Relaxed structures: CaBi

The outermost plane of Ca on both faces of a (10-10) film of CaBi was replaced by Mg, Sr or Ba. The film has 12 atoms in its cell. They relaxed, at the in-plane lattice that an earlier step gave it.

A (10-10) film of CaBi, about 13 Å thick, relaxed in PBEsol (our DFT code):
12
Lattice="4.8459 0 0 0 6.6331 0 0 0 24.1911" pbc="T T F"
Ca 0 1.658 6.868
Bi 2.423 3.387 7.793
Bi 2.423 6.563 7.793
Ca 0 4.975 9.301
Ca 2.423 1.658 10.654
Bi 0 0 12.096
Bi 0 3.317 12.096
Ca 2.423 4.975 13.537
Ca 0 1.658 14.891
Bi 2.423 0.07 16.398
Bi 2.423 3.246 16.398
Ca 0 4.975 17.323

A (10-10) film of CaBi, about 13 Å thick, relaxed in SG4 (VASP):
12
Lattice="4.8459 0 0 0 6.6331 0 0 0 24.1911" pbc="T T F"
Ca 0 1.658 6.857
Bi 2.423 3.391 7.773
Bi 2.423 6.559 7.773
Ca 0 4.975 9.298
Ca 2.423 1.658 10.636
Bi 0 0 12.096
Bi 0 3.317 12.096
Ca 2.423 4.975 13.555
Ca 0 1.658 14.893
Bi 2.423 0.075 16.418
Bi 2.423 3.242 16.418
Ca 0 4.975 17.335

A (10-10) film of CaBi, about 13 Å thick, relaxed in r2SCAN (our DFT code):
12
Lattice="4.8459 0 0 0 6.6331 0 0 0 24.1911" pbc="T T F"
Ca 0 1.658 6.748
Bi 2.423 3.393 7.71
Bi 2.423 6.556 7.71
Ca 0 4.975 9.264
Ca 2.423 1.658 10.604
Bi 0 0 12.096
Bi 0 3.317 12.096
Ca 2.423 4.975 13.587
Ca 0 1.658 14.928
Bi 2.423 0.077 16.481
Bi 2.423 3.24 16.481
Ca 0 4.975 17.443

A (10-10) film of CaBi, about 13 Å thick, with Mg for the outermost Ca, relaxed in PBEsol (our DFT code):
12
Lattice="4.8459 0 0 0 6.6331 0 0 0 23.455" pbc="T T F"
Mg 0 1.658 7.255
Bi 2.423 3.37 7.386
Bi 2.423 6.58 7.386
Ca 0 4.975 8.943
Ca 2.423 1.658 10.312
Bi 0 0 11.727
Bi 0 3.317 11.727
Ca 2.423 4.975 13.143
Ca 0 1.658 14.512
Bi 2.423 0.053 16.069
Bi 2.423 3.263 16.069
Mg 0 4.975 16.2

A (10-10) film of CaBi, about 13 Å thick, with Mg for the outermost Ca, relaxed in SG4 (VASP):
12
Lattice="4.8459 0 0 0 6.6331 0 0 0 23.455" pbc="T T F"
Bi 2.423 3.367 7.35
Bi 2.423 6.582 7.35
Mg 0 1.658 7.496
Ca 0 4.975 8.948
Ca 2.423 1.658 10.315
Bi 0 0 11.727
Bi 0 3.317 11.727
Ca 2.423 4.975 13.14
Ca 0 1.658 14.507
Mg 0 4.975 15.959
Bi 2.423 0.051 16.105
Bi 2.423 3.266 16.105

A (10-10) film of CaBi, about 13 Å thick, with Mg for the outermost Ca, relaxed in r2SCAN (our DFT code):
12
Lattice="4.8459 0 0 0 6.6331 0 0 0 23.455" pbc="T T F"
Mg 0 1.658 6.987
Bi 2.423 3.351 7.292
Bi 2.423 6.598 7.292
Ca 0 4.975 8.895
Ca 2.423 1.658 10.251
Bi 0 0 11.727
Bi 0 3.317 11.727
Ca 2.423 4.975 13.204
Ca 0 1.658 14.56
Bi 2.423 0.035 16.163
Bi 2.423 3.282 16.163
Mg 0 4.975 16.468

A (10-10) film of CaBi, about 13 Å thick, with Ba for the outermost Ca, relaxed in PBEsol (our DFT code):
12
Lattice="4.8459 0 0 0 6.6331 0 0 0 23.455" pbc="T T F"
Ba 0 1.658 5.874
Bi 2.423 3.392 7.439
Bi 2.423 6.558 7.439
Ca 0 4.975 8.927
Ca 2.423 1.658 10.27
Bi 0 0 11.727
Bi 0 3.317 11.727
Ca 2.423 4.975 13.185
Ca 0 1.658 14.528
Bi 2.423 0.075 16.016
Bi 2.423 3.241 16.016
Ba 0 4.975 17.581

A (10-10) film of CaBi, about 13 Å thick, with Ba for the outermost Ca, relaxed in SG4 (VASP):
12
Lattice="4.8459 0 0 0 6.6331 0 0 0 23.455" pbc="T T F"
Ba 0 1.658 5.858
Bi 2.423 3.388 7.421
Bi 2.423 6.561 7.421
Ca 0 4.975 8.922
Ca 2.423 1.658 10.257
Bi 0 0 11.727
Bi 0 3.317 11.727
Ca 2.423 4.975 13.198
Ca 0 1.658 14.533
Bi 2.423 0.072 16.034
Bi 2.423 3.245 16.034
Ba 0 4.975 17.597

A (10-10) film of CaBi, about 13 Å thick, with Ba for the outermost Ca, relaxed in r2SCAN (our DFT code):
12
Lattice="4.8459 0 0 0 6.6331 0 0 0 23.455" pbc="T T F"
Ba 0 1.658 5.739
Bi 2.423 3.402 7.362
Bi 2.423 6.547 7.362
Ca 0 4.975 8.885
Ca 2.423 1.658 10.221
Bi 0 0 11.727
Bi 0 3.317 11.727
Ca 2.423 4.975 13.234
Ca 0 1.658 14.57
Bi 2.423 0.086 16.093
Bi 2.423 3.231 16.093
Ba 0 4.975 17.716
